Crystal record: Fr2Li2Hg2Te3Se (C2)

This crystal was derived from FrLiHgSe2 (I-4m2; itself a constructed crystal) by replacing 75% of the Se by Te in an ordered pattern.

Method
Structure relaxed by r2SCAN in a DFT program. Also run on that structure: the hybrid HSE06. Relaxed separately: PBEsol.

Computing times, on virtual CPUs of a shared AMD EPYC server
Method | k-points | One run
r2SCAN | 4×4×4 | 2 min on 1 CPU
PBEsol | 4×4×4 | 70 s on 1 CPU
r2SCAN+D3(BJ) | 4×4×4 | 75 s on 1 CPU
HSE06 | 2×2×2 | 67 s on 1 CPU
One run is the wall time to compute the 10-atom cell from scratch, at fixed geometry with those k-points, plus any analysis of its bands, orbitals and charges, which differs between methods.

Spin-orbit coupling is left out of the properties listed below, though the crystal holds Hg and Te.

Properties
Band gap (eV): r2SCAN gives 1.02, HSE06 gives 1.39, PBEsol gives 0.63
Formation energy (eV/atom): r2SCAN gives −0.932, PBEsol gives −0.789
Volume per atom (Å³): r2SCAN gives 33.90, PBEsol gives 32.01
Bulk modulus (GPa): PBEsol gives 22
Harmonic-mean electron mass (m_e): r2SCAN gives 0.140, PBEsol gives 0.092

In r2SCAN the gap is direct in this ordered cell; the valence edge is mainly Te p; the conduction edge is mainly Hg s and Fr s.

Stability
At 0 K, r2SCAN finds a vibration that is very soft or unstable, though PBEsol finds no imaginary vibration at the zone centre. Its r2SCAN energy of mixing from FrLiHgSe2 and FrLiHgTe2 in the I-4m2 structure is +6 meV/atom.

Structure
The crystal is monoclinic (C2). Its primitive cell in extended XYZ format, in Å:
10
Lattice="-4.6213 4.6429 0 -4.62 -4.6416 0 2.31 2.3208 7.9027" pbc="T T T"
Li -6.93 0.114 3.871
Li -2.311 -0.112 3.871
Te 0 0 5.61
Te -4.621 0.001 5.605
Te -2.311 2.321 2.257
Se -2.31 -2.321 2.402
Hg -4.644 2.32 3.936
Hg -4.597 -2.319 3.936
Fr 0 0 0.068
Fr -4.621 0.001 0.055